Relaxed structures from a DFT study of the intrinsic stacking fault on (111) in a random zinc-blende GaAs0.25P0.75 alloy

They can include metastable forms and reference structures, such as a clean host or a free molecule. Learned potentials proposed many of the starting structures, and made any amorphous part.

The alloy (18 As, 72 Ga and 54 P atoms), relaxed in r2SCAN:
144
Lattice="11.6794 -6.7431 0 0 13.4863 0 1.9466 1.1239 19.1053" pbc="T T T"
Ga 5.895 1.159 0.319
Ga 3.897 4.475 0.325
Ga 7.839 -2.223 0.383
Ga 11.689 -2.245 0.394
Ga 9.759 1.139 0.379
Ga 1.897 1.164 0.351
Ga 7.796 4.504 0.396
Ga 11.624 4.527 0.407
Ga 1.943 7.799 0.407
Ga 5.836 7.802 0.42
Ga 9.72 7.884 0.394
Ga 3.883 11.226 0.465
P 7.797 -2.268 2.745
As 5.863 1.119 2.747
P 9.76 1.134 2.743
P 11.667 -2.239 2.762
As 1.918 1.115 2.785
As 3.898 4.519 2.767
P 7.816 4.524 2.766
P 11.662 4.49 2.78
P 1.939 7.866 2.777
P 5.843 7.866 2.789
P 9.719 7.869 2.77
P 3.879 11.197 2.811
Ga 5.844 -1.187 3.528
Ga 9.723 -1.113 3.487
Ga 7.848 2.286 3.522
Ga 11.616 -4.466 3.596
Ga 3.895 2.249 3.632
Ga 11.686 2.251 3.56
Ga 1.897 5.648 3.591
Ga 5.897 5.647 3.604
Ga 9.745 5.635 3.582
Ga 3.889 8.959 3.582
Ga 7.788 8.984 3.557
Ga 1.932 12.299 3.599
As 9.76 -1.137 5.922
P 7.789 8.955 5.946
P 11.677 -4.512 5.973
As 5.808 -1.142 5.971
P 3.867 2.261 6.001
As 7.789 2.29 5.959
P 11.715 2.267 5.951
P 1.964 5.623 5.965
P 5.842 5.638 5.984
P 9.743 5.642 5.968
P 3.882 8.967 5.965
P 1.924 12.351 5.977
Ga 7.796 -2.313 6.748
Ga 11.742 -2.281 6.737
Ga 9.788 1.153 6.738
Ga 1.935 1.108 6.766
Ga 5.796 1.158 6.806
Ga 3.897 4.509 6.769
Ga 11.668 4.503 6.769
Ga 7.797 4.575 6.79
Ga 1.952 7.855 6.77
Ga 5.834 7.878 6.762
Ga 9.736 7.869 6.779
Ga 3.821 11.188 6.784
P 5.83 7.871 9.143
As 7.775 -2.275 9.183
As 11.718 -2.265 9.178
P 1.948 1.1 9.152
P 5.806 1.154 9.178
As 9.738 1.154 9.169
P 3.901 4.501 9.154
P 7.78 4.519 9.164
P 11.679 4.514 9.154
P 9.732 7.835 9.168
P 1.98 7.878 9.157
P 3.86 11.225 9.161
Ga 5.773 -1.095 9.919
Ga 11.744 2.287 9.933
Ga 5.835 5.637 9.899
Ga 11.688 -4.568 9.97
Ga 9.746 -1.12 10.017
Ga 3.86 2.26 9.952
Ga 7.735 2.291 9.97
Ga 9.726 5.602 9.963
Ga 2.01 5.655 9.99
Ga 7.782 8.91 9.983
Ga 3.906 8.996 9.965
Ga 1.941 12.356 9.952
P 11.692 -4.51 12.328
P 3.861 2.251 12.324
P 7.784 2.256 12.337
As 5.837 5.638 12.333
P 9.733 5.626 12.336
P 3.89 8.99 12.342
P 7.798 8.968 12.344
P 1.937 12.367 12.325
As 5.827 -1.12 12.352
P 9.751 -1.134 12.368
As 11.689 2.251 12.361
P 1.954 5.614 12.361
Ga 9.742 -3.39 13.077
Ga 3.827 0.034 13.141
Ga 7.837 0.025 13.138
Ga 5.821 3.327 13.093
Ga 1.942 3.372 13.135
Ga 11.676 6.735 13.09
Ga 5.845 10.052 13.138
Ga 11.693 -0.054 13.169
Ga 9.691 3.406 13.156
Ga 3.846 6.772 13.172
Ga 7.837 6.763 13.17
Ga 1.991 10.15 13.161
As 9.736 -3.368 15.513
P 3.869 -0.004 15.503
P 7.802 0.007 15.5
P 11.697 0.003 15.538
P 1.946 3.383 15.516
As 5.837 3.375 15.519
P 9.74 3.358 15.527
P 7.776 6.747 15.538
As 11.679 6.73 15.526
P 3.883 6.767 15.537
P 1.954 10.102 15.526
P 5.818 10.099 15.501
Ga 7.73 -2.224 16.262
Ga 11.722 -2.221 16.345
Ga 5.835 1.061 16.256
Ga 9.743 1.114 16.313
Ga 1.979 1.156 16.342
Ga 11.69 4.437 16.333
Ga 3.846 4.534 16.314
Ga 7.84 4.518 16.325
Ga 1.953 7.874 16.325
Ga 5.833 7.871 16.323
Ga 3.882 11.237 16.261
Ga 9.686 7.846 16.371
As 7.795 -2.262 18.7
P 11.707 -2.242 18.712
P 1.919 1.144 18.707
As 5.837 1.124 18.682
P 9.775 1.136 18.684
P 3.876 4.517 18.677
P 7.816 4.522 18.683
P 11.668 4.496 18.704
P 5.84 7.845 18.695
P 1.944 7.854 18.7
P 9.736 7.86 18.731
As 3.869 11.223 18.7

The alloy (18 As, 72 Ga and 54 P atoms), relaxed in r2SCAN:
144
Lattice="11.6794 -6.7431 0 0 13.4863 0 -1.9466 1.1239 19.105" pbc="T T T"
Ga 1.891 1.164 0.348
Ga 5.895 1.164 0.32
Ga 3.893 4.479 0.324
Ga 9.719 -5.602 0.397
Ga 7.844 -2.224 0.382
Ga 9.756 1.136 0.378
Ga 0.005 4.5 0.397
Ga 7.794 4.503 0.397
Ga 11.62 4.524 0.407
Ga 1.938 7.795 0.412
Ga 5.836 7.802 0.417
Ga 3.877 11.225 0.463
P 7.808 -2.27 2.744
As 5.87 1.124 2.747
P 9.761 1.13 2.742
As 1.911 1.117 2.781
P -0.015 4.507 2.768
As 3.895 4.525 2.767
P 7.819 4.523 2.767
P 1.935 7.861 2.783
P 5.846 7.865 2.784
P 9.72 7.872 2.775
P -0.02 11.23 2.78
P 3.875 11.193 2.807
Ga 5.849 -1.192 3.5
Ga 9.727 -1.109 3.507
Ga 7.862 2.287 3.532
Ga -0.065 2.285 3.602
Ga 3.89 2.251 3.616
Ga 1.892 5.644 3.607
Ga 5.899 5.646 3.6
Ga 9.745 5.637 3.581
Ga 3.89 8.95 3.577
Ga 0.001 8.991 3.563
Ga 7.785 8.985 3.561
Ga 1.927 12.302 3.596
As 5.816 -1.152 5.931
As 9.762 -1.128 5.951
P -0.007 2.243 5.981
P 3.861 2.264 5.98
As 7.81 2.29 5.972
P 1.954 5.618 5.986
P 5.843 5.636 5.979
P 9.742 5.644 5.966
P 0.024 9.006 5.955
P 3.884 8.953 5.957
P 7.783 8.955 5.953
P 1.916 12.356 5.973
Ga 5.794 1.147 6.732
Ga 3.829 11.187 6.725
Ga 9.735 -5.615 6.772
Ga 7.79 -2.309 6.75
Ga 1.932 1.119 6.763
Ga 9.798 1.153 6.812
Ga 0.053 4.462 6.797
Ga 3.904 4.505 6.763
Ga 7.796 4.583 6.795
Ga 1.944 7.863 6.764
Ga 5.833 7.867 6.776
Ga -0.017 11.24 6.767
P 3.889 4.507 9.146
P 1.936 7.866 9.145
As 7.817 -2.269 9.187
P 1.915 1.147 9.151
P 9.781 1.14 9.183
As 5.833 1.153 9.165
P 0.017 4.489 9.171
P 7.795 4.532 9.17
P 5.84 7.838 9.166
P 9.737 7.85 9.156
P -0.026 11.234 9.15
As 3.867 11.213 9.168
Ga 7.848 2.292 9.92
Ga 1.95 5.63 9.899
Ga 1.88 12.395 9.924
Ga 5.841 -1.122 10.011
Ga 9.799 -1.093 9.988
Ga -0.024 2.25 9.955
Ga 3.834 2.286 9.972
Ga 5.829 5.604 9.96
Ga 9.739 5.621 9.959
Ga 3.886 8.913 9.976
Ga 7.794 8.917 9.977
Ga 0.023 9.006 9.973
P -0.028 2.245 12.326
P 3.886 2.256 12.338
As 1.948 5.637 12.334
P 5.835 5.626 12.334
P 9.728 5.626 12.33
P 0.002 8.995 12.347
P 3.904 8.971 12.34
P 7.798 8.974 12.333
As 1.933 -1.117 12.355
P 5.853 -1.135 12.364
P 9.74 -1.132 12.36
As 7.792 2.251 12.352
Ga 9.731 -3.374 13.134
Ga 3.943 0.026 13.14
Ga 1.928 3.327 13.097
Ga 7.782 6.732 13.088
Ga 1.956 10.056 13.142
Ga 5.848 10.097 13.076
Ga 7.798 -0.054 13.162
Ga 5.796 3.406 13.153
Ga 9.775 3.406 13.158
Ga -0.045 6.773 13.167
Ga 3.944 6.766 13.171
Ga -0.063 13.52 13.151
As 5.845 -3.368 15.513
P 9.737 -3.362 15.514
P 3.912 0.008 15.501
P 7.806 0.003 15.533
As 1.946 3.375 15.523
P 5.849 3.358 15.525
P 9.741 3.357 15.523
As 7.788 6.728 15.525
P -0.007 6.767 15.533
P 3.886 6.75 15.539
P 1.93 10.101 15.503
P -0.02 13.482 15.51
Ga 9.766 -5.588 16.343
Ga 7.833 -2.221 16.34
Ga 1.945 1.062 16.261
Ga 5.852 1.114 16.311
Ga 9.741 1.129 16.322
Ga 7.798 4.435 16.333
Ga -0.045 4.535 16.314
Ga 3.948 4.52 16.324
Ga 1.941 7.872 16.323
Ga -0.01 11.234 16.261
Ga 3.841 11.264 16.265
Ga 5.797 7.847 16.371
P 7.814 -2.243 18.708
As 1.941 1.126 18.687
P 5.879 1.136 18.682
P 9.727 1.109 18.698
P -0.021 4.519 18.678
P 3.919 4.525 18.681
P 7.771 4.493 18.704
P 1.943 7.847 18.694
P 5.842 7.859 18.731
P 9.7 7.885 18.707
As -0.03 11.219 18.7
As 3.901 11.226 18.703

The alloy (18 As, 72 Ga and 54 P atoms), relaxed in r2SCAN:
144
Lattice="11.6794 -6.7431 0 0 13.4863 0 0 -2.2477 19.1053" pbc="T T T"
Ga 5.895 1.162 0.322
Ga 3.894 4.473 0.325
Ga 9.721 -5.606 0.393
Ga 7.842 -2.22 0.382
Ga 9.757 1.136 0.382
Ga 1.896 1.162 0.351
Ga 0.005 4.5 0.394
Ga 7.796 4.498 0.394
Ga 11.624 4.523 0.408
Ga 1.94 7.795 0.411
Ga 5.832 7.799 0.417
Ga 3.881 -2.262 0.462
P 7.804 -2.258 2.744
P 9.76 1.131 2.747
P 9.724 -5.617 2.768
P 3.876 -2.288 2.807
P 11.665 -2.232 2.762
As 1.919 1.116 2.785
As 5.867 1.124 2.751
As 3.894 4.519 2.768
P 7.819 4.516 2.763
P 11.662 4.487 2.781
P 1.935 7.864 2.783
P 5.839 7.866 2.784
Ga 7.786 -4.496 3.533
Ga 5.842 -1.186 3.518
Ga 9.729 -1.109 3.513
Ga 7.855 2.282 3.536
Ga 11.621 -4.455 3.59
Ga 1.93 -1.186 3.601
Ga 3.897 2.248 3.636
Ga 1.893 5.646 3.599
Ga 5.901 5.64 3.59
Ga 9.744 5.63 3.577
Ga 0 8.991 3.566
Ga 3.883 8.962 3.582
P 7.786 -4.523 5.912
P 1.919 -1.134 5.98
As 5.805 -1.144 5.956
As 9.767 -1.129 5.959
P 0.005 2.248 5.964
P 3.87 2.26 6.006
As 7.799 2.285 5.978
P 1.957 5.619 5.976
P 5.848 5.627 5.965
P 9.741 5.633 5.962
P 0.023 9.005 5.959
P 3.873 8.971 5.965
Ga 9.737 -5.61 6.712
Ga 7.786 -2.314 6.735
Ga 5.838 7.87 6.707
Ga 3.822 -2.287 6.787
Ga 1.929 1.112 6.765
Ga 5.801 1.146 6.801
Ga 9.79 1.16 6.811
Ga 0.067 4.46 6.796
Ga 3.903 4.515 6.761
Ga 11.666 4.496 6.77
Ga 7.795 4.575 6.803
Ga 1.94 7.855 6.768
P 3.889 4.5 9.143
As 9.758 -5.629 9.162
P 3.85 -2.23 9.165
As 7.785 -2.232 9.167
P 1.948 1.12 9.152
P 5.828 1.134 9.171
P 9.751 1.148 9.18
P 0.048 4.5 9.172
P 7.789 4.477 9.182
P 11.678 4.474 9.155
P 1.925 7.862 9.151
As 5.826 7.855 9.156
Ga 9.799 -1.093 9.923
Ga 3.883 2.26 9.896
Ga 3.831 9.019 9.927
Ga 7.793 -4.495 10.027
Ga 1.913 -1.118 9.952
Ga 5.78 -1.096 9.968
Ga 7.78 2.233 9.955
Ga 0.058 2.275 9.99
Ga 1.969 5.63 9.965
Ga 5.834 5.554 9.976
Ga 9.743 5.558 9.973
Ga 0.01 8.99 9.963
P 1.916 -1.123 12.325
P 5.835 -1.12 12.336
As 3.888 2.266 12.331
P 7.785 2.255 12.331
P 11.677 2.255 12.332
P 1.947 5.621 12.342
P 5.849 5.604 12.34
P 9.747 5.609 12.33
P 7.802 -4.509 12.375
As 9.741 -1.125 12.354
P 0.005 2.237 12.361
As 3.882 8.993 12.358
Ga 11.677 -6.744 13.139
Ga 5.89 -3.347 13.144
Ga 3.874 -0.045 13.092
Ga 7.743 0.034 13.149
Ga 9.73 3.365 13.085
Ga 3.9 6.682 13.144
Ga 7.795 6.723 13.081
Ga 1.886 10.15 13.149
Ga 9.745 -3.427 13.169
Ga 1.897 3.401 13.168
Ga 5.888 3.395 13.163
Ga 0.043 6.777 13.158
P 5.857 -3.362 15.504
P 9.752 -3.366 15.538
P 0.002 0.012 15.518
As 3.891 0.006 15.519
P 7.794 -0.01 15.522
P 1.936 3.398 15.534
P 5.83 3.38 15.534
As 9.734 3.361 15.523
P 0.008 6.732 15.523
P 3.874 6.73 15.505
As 7.79 6.748 15.516
P 1.927 10.113 15.508
Ga 9.777 -5.592 16.344
Ga 3.891 -2.307 16.26
Ga 7.798 -2.254 16.312
Ga 5.893 1.15 16.321
Ga 9.745 1.067 16.33
Ga 1.9 1.164 16.315
Ga 0.007 4.504 16.325
Ga 3.885 4.5 16.322
Ga 1.936 7.865 16.261
Ga 5.786 7.893 16.266
Ga 0.034 11.271 16.343
Ga 7.74 4.475 16.372
P 9.76 -5.617 18.711
P 11.675 -2.262 18.7
As 3.891 -2.248 18.685
P 7.828 -2.235 18.682
P 1.926 1.143 18.678
P 5.866 1.149 18.68
P 9.721 1.119 18.703
P 3.889 4.47 18.694
P 7.787 4.483 18.732
P 11.651 4.51 18.707
As 1.92 7.846 18.7
As 5.849 7.852 18.703

The alloy (18 As, 72 Ga and 54 P atoms), relaxed in r2SCAN:
144
Lattice="11.6794 -6.7431 0 0 13.4863 0 -1.9466 1.1239 19.1053" pbc="T T T"
Ga 5.896 1.162 0.325
Ga 3.894 4.476 0.335
Ga 9.722 -5.604 0.393
Ga 7.843 -2.224 0.384
Ga 9.758 1.137 0.381
Ga 1.898 1.161 0.355
Ga 0.009 4.498 0.394
Ga 7.797 4.504 0.399
Ga 11.625 4.525 0.416
Ga 1.938 7.793 0.413
Ga 5.835 7.8 0.419
Ga 3.88 11.224 0.466
P 7.802 -2.269 2.748
P 9.759 1.135 2.745
As 1.919 1.115 2.789
As 5.866 1.126 2.753
P -0.015 4.507 2.763
As 3.89 4.523 2.779
P 7.817 4.527 2.768
P 1.931 7.861 2.784
P 5.84 7.865 2.786
P 9.72 7.87 2.769
P -0.017 11.234 2.79
P 3.875 11.195 2.811
Ga 5.845 -1.187 3.509
Ga 9.725 -1.109 3.492
Ga 7.854 2.29 3.527
Ga 7.785 8.98 3.549
Ga -0.061 2.281 3.586
Ga 3.893 2.251 3.63
Ga 1.886 5.647 3.606
Ga 5.896 5.646 3.596
Ga 9.746 5.636 3.58
Ga 0.002 8.993 3.563
Ga 3.884 8.954 3.571
Ga 1.935 12.301 3.604
As 5.812 -1.147 5.933
As 9.769 -1.134 5.92
P -0.001 2.237 5.949
P 7.785 8.948 5.924
P 0.027 9.007 5.944
P 3.878 8.963 5.939
P 3.867 2.263 5.987
As 7.802 2.295 5.955
P 1.948 5.622 5.975
P 5.844 5.635 5.963
P 9.741 5.638 5.954
P 1.928 12.352 5.973
Ga 9.725 -3.434 6.713
Ga -0.005 0.004 6.743
Ga 7.792 -0.003 6.735
Ga 3.896 6.739 6.74
Ga 5.835 10.035 6.713
Ga 3.839 0.024 6.77
Ga 1.922 3.376 6.758
Ga 5.787 3.414 6.771
Ga 9.806 3.417 6.774
Ga 7.791 6.728 6.765
Ga 0.047 6.784 6.777
Ga 1.96 10.108 6.754
P 3.869 0.02 9.148
P 1.956 3.365 9.142
P 5.819 3.401 9.146
P 9.764 3.401 9.149
P 3.888 6.729 9.123
P 1.931 10.102 9.138
P 0.006 13.477 9.128
As 9.754 -3.387 9.153
As 7.79 0.027 9.164
P 7.788 6.712 9.154
P 0.018 6.772 9.154
As 5.814 10.085 9.157
Ga 3.899 2.258 9.948
Ga 7.79 2.339 9.905
Ga 1.95 5.618 9.889
Ga 5.822 5.627 9.949
Ga 9.751 5.626 9.948
Ga 1.94 12.35 9.895
Ga 5.788 -1.095 9.977
Ga 9.788 -1.094 9.997
Ga 0.059 2.205 9.962
Ga 3.822 8.941 9.962
Ga 7.793 8.926 9.989
Ga -0.001 9.003 9.965
P 5.844 -1.131 12.348
P -0.01 2.237 12.339
P 3.905 2.249 12.332
As 1.946 5.631 12.334
P 5.835 5.634 12.336
P 9.728 5.63 12.33
P 3.889 8.976 12.339
P 7.798 8.982 12.35
As 1.945 12.357 12.345
P 9.737 -1.135 12.373
As 7.782 2.262 12.35
P -0.009 8.992 12.351
Ga 9.74 -3.378 13.142
Ga 3.945 0.023 13.148
Ga 1.944 3.32 13.099
Ga 7.783 6.737 13.095
Ga 5.838 10.102 13.074
Ga -0.053 13.51 13.15
Ga 7.788 -0.05 13.155
Ga 5.795 3.414 13.165
Ga 9.769 3.41 13.16
Ga -0.048 6.77 13.173
Ga 3.938 6.77 13.169
Ga 1.947 10.053 13.154
As 5.839 -3.363 15.511
P 9.74 -3.363 15.52
P 3.91 0.008 15.506
P 7.8 0.006 15.528
As 1.952 3.375 15.525
P 5.846 3.363 15.535
P 9.736 3.359 15.525
As 7.787 6.73 15.53
P -0.009 6.766 15.538
P 3.883 6.753 15.539
P 1.924 10.101 15.513
P -0.017 13.477 15.51
Ga 9.77 -5.59 16.345
Ga 7.831 -2.22 16.338
Ga 1.945 1.061 16.264
Ga 5.85 1.116 16.316
Ga 9.737 1.129 16.321
Ga 7.798 4.439 16.339
Ga -0.041 4.533 16.317
Ga 3.947 4.524 16.332
Ga 1.938 7.871 16.329
Ga -0.014 11.233 16.269
Ga 3.837 11.264 16.27
Ga 5.794 7.85 16.37
P 9.707 -5.604 18.709
P 7.816 -2.244 18.707
As 1.946 1.124 18.688
P 5.882 1.135 18.686
P 9.728 1.108 18.697
P -0.016 4.515 18.681
P 3.921 4.525 18.689
P 7.776 4.494 18.71
P 1.945 7.842 18.7
P 5.843 7.859 18.73
As -0.028 11.217 18.707
As 3.902 11.223 18.706

The alloy (18 As, 72 Ga and 54 P atoms), relaxed in r2SCAN:
144
Lattice="11.6794 -6.7431 0 0 13.4863 0 0 -2.2477 19.1052" pbc="T T T"
Ga 5.895 1.165 0.322
Ga 3.894 4.476 0.334
Ga 9.721 -5.605 0.395
Ga 7.842 -2.221 0.385
Ga 9.758 1.139 0.378
Ga 1.899 1.163 0.354
Ga 0.007 4.5 0.398
Ga 7.796 4.506 0.398
Ga 11.623 4.526 0.415
Ga 1.938 7.797 0.413
Ga 5.833 7.801 0.418
Ga 3.88 -2.261 0.467
P 7.803 -2.269 2.749
P 9.761 1.132 2.743
P 9.722 -5.621 2.77
P 3.877 -2.294 2.813
P 11.665 -2.239 2.766
As 1.923 1.113 2.787
As 5.866 1.125 2.751
As 3.893 4.518 2.778
P 7.819 4.525 2.768
P 11.663 4.487 2.789
P 1.932 7.861 2.784
P 5.84 7.863 2.785
Ga 7.786 -4.509 3.543
Ga 5.845 -1.187 3.507
Ga 9.725 -1.109 3.499
Ga 7.857 2.289 3.52
Ga 11.621 -4.466 3.584
Ga 1.935 -1.186 3.6
Ga 3.895 2.248 3.638
Ga 1.889 5.645 3.598
Ga 5.896 5.645 3.597
Ga 9.748 5.633 3.585
Ga 0.001 8.991 3.566
Ga 3.884 8.951 3.577
P 7.785 -4.539 5.915
As 5.809 -1.143 5.931
As 9.767 -1.131 5.93
P 0.001 2.235 5.945
As 7.804 2.298 5.946
P 0.024 9.008 5.948
P 3.876 8.961 5.946
P 1.926 -1.132 5.967
P 3.866 2.262 5.998
P 1.95 5.622 5.963
P 5.843 5.637 5.964
P 9.743 5.637 5.962
Ga 5.841 -3.449 6.703
Ga 9.726 -3.441 6.706
Ga -0.001 0.005 6.749
Ga 7.785 0.007 6.734
Ga 3.891 6.731 6.746
Ga 3.833 0.017 6.776
Ga 1.915 3.385 6.754
Ga 5.796 3.414 6.768
Ga 9.799 3.414 6.784
Ga 7.791 6.73 6.764
Ga 0.059 6.784 6.775
Ga 1.956 10.117 6.751
As 5.822 -3.399 9.143
As 9.756 -3.401 9.145
P 0.014 -0.007 9.137
P 1.945 3.378 9.138
P 5.832 3.4 9.141
P 3.879 6.715 9.133
P 1.926 10.114 9.133
P 3.86 0.01 9.156
As 7.78 0.038 9.163
P 9.755 3.396 9.164
P 7.789 6.716 9.153
P 0.038 6.769 9.152
Ga 1.934 -1.137 9.944
Ga 9.789 -1.096 9.93
Ga 3.892 2.268 9.891
Ga 5.827 5.624 9.945
Ga 9.755 5.632 9.943
Ga 3.823 8.944 9.913
Ga 7.79 -4.556 9.995
Ga 5.788 -1.102 9.979
Ga 0.065 2.208 9.976
Ga 7.783 2.336 9.961
Ga 1.949 5.609 9.956
Ga 0.003 9.001 9.956
P 1.92 -1.131 12.328
As 3.894 2.264 12.336
P 7.785 2.278 12.342
P 11.672 2.254 12.335
P 1.94 5.615 12.345
P 5.849 5.62 12.329
P 9.748 5.627 12.32
P 7.802 -4.516 12.36
P 5.838 -1.123 12.352
As 9.738 -1.126 12.367
P 0.007 2.225 12.36
As 3.879 8.981 12.356
Ga 5.891 -3.357 13.14
Ga 0.002 -0.005 13.149
Ga 3.875 -0.049 13.101
Ga 9.733 3.382 13.086
Ga 7.795 6.728 13.089
Ga 9.745 -3.436 13.165
Ga 7.743 0.045 13.154
Ga 1.897 3.394 13.168
Ga 5.886 3.412 13.165
Ga 3.895 6.677 13.152
Ga 0.042 6.776 13.165
Ga 1.886 10.143 13.151
P 5.858 -3.368 15.501
P 9.751 -3.371 15.535
P 0.005 0.008 15.525
As 3.892 0.004 15.526
P 7.794 -0.008 15.527
P 1.936 3.393 15.535
P 5.828 3.385 15.535
As 9.736 3.366 15.525
P 0.007 6.73 15.528
P 3.872 6.725 15.511
As 7.79 6.747 15.521
P 1.927 10.108 15.511
Ga 9.779 -5.594 16.348
Ga 3.893 -2.312 16.261
Ga 7.798 -2.256 16.31
Ga 9.745 1.071 16.332
Ga 1.902 1.162 16.321
Ga 5.893 1.154 16.323
Ga 0.006 4.5 16.324
Ga 3.883 4.497 16.329
Ga 1.935 7.863 16.267
Ga 5.784 7.89 16.27
Ga 0.036 11.268 16.35
Ga 7.741 4.476 16.374
P 9.761 -5.614 18.714
P 11.675 -2.261 18.699
As 3.892 -2.247 18.686
P 7.827 -2.233 18.683
P 1.928 1.147 18.684
P 9.721 1.126 18.705
P 5.867 1.156 18.683
P 3.888 4.472 18.7
P 7.788 4.489 18.732
P 11.653 4.513 18.713
As 1.918 7.849 18.706
As 5.848 7.854 18.706

The alloy (18 As, 72 Ga and 54 P atoms), relaxed in r2SCAN:
144
Lattice="11.6794 -6.7431 0 0 13.4863 0 1.9466 1.1239 19.1052" pbc="T T T"
Ga 5.893 1.161 0.325
Ga 3.893 4.475 0.333
Ga 7.839 -2.223 0.384
Ga 11.686 -2.246 0.397
Ga 9.757 1.138 0.382
Ga 1.897 1.161 0.355
Ga 7.794 4.506 0.4
Ga 11.624 4.524 0.415
Ga 1.937 7.795 0.412
Ga 5.833 7.799 0.417
Ga 9.721 7.882 0.396
Ga 3.879 11.224 0.463
P 7.802 -2.267 2.747
P 9.762 1.135 2.746
P 11.666 -2.239 2.766
As 1.923 1.115 2.789
As 5.866 1.125 2.753
As 3.895 4.522 2.777
P 7.819 4.529 2.77
P 11.666 4.488 2.788
P 1.933 7.863 2.782
P 5.843 7.864 2.785
P 9.724 7.869 2.771
P 3.879 11.196 2.81
Ga 5.846 -1.186 3.515
Ga 9.726 -1.109 3.494
Ga 7.855 2.291 3.521
Ga 7.787 8.982 3.543
Ga 11.621 -4.464 3.592
Ga 11.683 2.249 3.569
Ga 3.895 2.252 3.632
Ga 1.89 5.647 3.598
Ga 5.895 5.646 3.603
Ga 9.751 5.636 3.578
Ga 3.886 8.953 3.569
Ga 1.936 12.301 3.6
As 5.81 -1.146 5.942
As 9.767 -1.135 5.923
As 7.799 2.296 5.946
P 3.875 8.962 5.936
P 7.786 8.951 5.915
P 11.68 -4.508 5.957
P 3.865 2.264 5.99
P 11.706 2.264 5.953
P 1.949 5.62 5.963
P 5.838 5.634 5.973
P 9.745 5.638 5.952
P 1.925 12.353 5.967
Ga 9.723 -3.437 6.718
Ga 7.794 0.005 6.736
Ga 3.883 6.74 6.745
Ga 7.796 6.732 6.749
Ga 5.834 10.029 6.705
Ga 3.828 0.024 6.769
Ga 11.734 0.033 6.774
Ga 1.922 3.384 6.758
Ga 5.79 3.405 6.779
Ga 9.796 3.418 6.771
Ga 11.677 6.743 6.754
Ga 1.965 10.115 6.753
P 3.853 0.02 9.146
P 1.958 3.378 9.143
P 9.751 3.404 9.146
P 3.869 6.731 9.132
P 7.796 6.719 9.131
P 11.69 6.728 9.145
P 1.94 10.113 9.136
As 5.812 10.074 9.147
As 9.751 -3.393 9.161
As 7.793 0.037 9.165
P 11.713 0.017 9.15
P 5.824 3.389 9.156
Ga 5.781 -1.1 9.927
Ga 3.887 2.258 9.947
Ga 11.679 2.261 9.906
Ga 5.828 5.637 9.889
Ga 1.942 12.347 9.944
Ga 11.751 -4.534 9.956
Ga 9.794 -1.09 9.982
Ga 7.796 2.337 9.958
Ga 1.95 5.611 9.958
Ga 9.741 5.629 9.951
Ga 3.821 8.944 9.973
Ga 7.783 8.92 9.995
P 11.707 -4.502 12.328
P 3.871 2.247 12.33
P 7.798 2.268 12.338
P 1.941 5.601 12.349
As 5.837 5.642 12.335
P 9.734 5.635 12.338
P 1.938 12.363 12.328
As 5.83 -1.123 12.365
P 9.761 -1.13 12.351
As 11.673 2.245 12.352
P 3.87 8.98 12.355
P 7.798 8.975 12.36
Ga 9.752 -3.383 13.074
Ga 3.829 0.031 13.148
Ga 7.848 0.03 13.131
Ga 5.829 3.329 13.095
Ga 1.951 3.37 13.147
Ga 11.681 6.741 13.088
Ga 5.835 10.046 13.144
Ga 11.692 -0.056 13.175
Ga 9.694 3.416 13.169
Ga 3.834 6.761 13.17
Ga 7.837 6.767 13.177
Ga 1.976 10.145 13.164
As 9.74 -3.363 15.511
P 3.872 -0.005 15.508
P 7.808 0.009 15.495
P 11.698 0.004 15.542
P 1.952 3.383 15.525
As 5.842 3.376 15.522
P 9.743 3.363 15.537
P 7.777 6.75 15.544
As 11.683 6.734 15.526
P 3.88 6.762 15.536
P 1.948 10.101 15.528
P 5.816 10.098 15.506
Ga 7.731 -2.223 16.26
Ga 11.726 -2.221 16.348
Ga 5.839 1.061 16.256
Ga 9.744 1.116 16.316
Ga 1.982 1.155 16.348
Ga 11.691 4.442 16.341
Ga 3.851 4.532 16.322
Ga 7.84 4.521 16.332
Ga 1.953 7.873 16.327
Ga 5.829 7.869 16.324
Ga 3.879 11.234 16.262
Ga 9.689 7.85 16.37
As 7.793 -2.263 18.699
P 11.705 -2.244 18.714
P 1.917 1.139 18.712
As 5.836 1.123 18.683
P 9.772 1.136 18.687
P 3.874 4.515 18.684
P 7.811 4.523 18.689
P 11.665 4.496 18.711
P 5.834 7.842 18.697
P 1.94 7.851 18.701
P 9.734 7.859 18.73
As 3.863 11.218 18.702
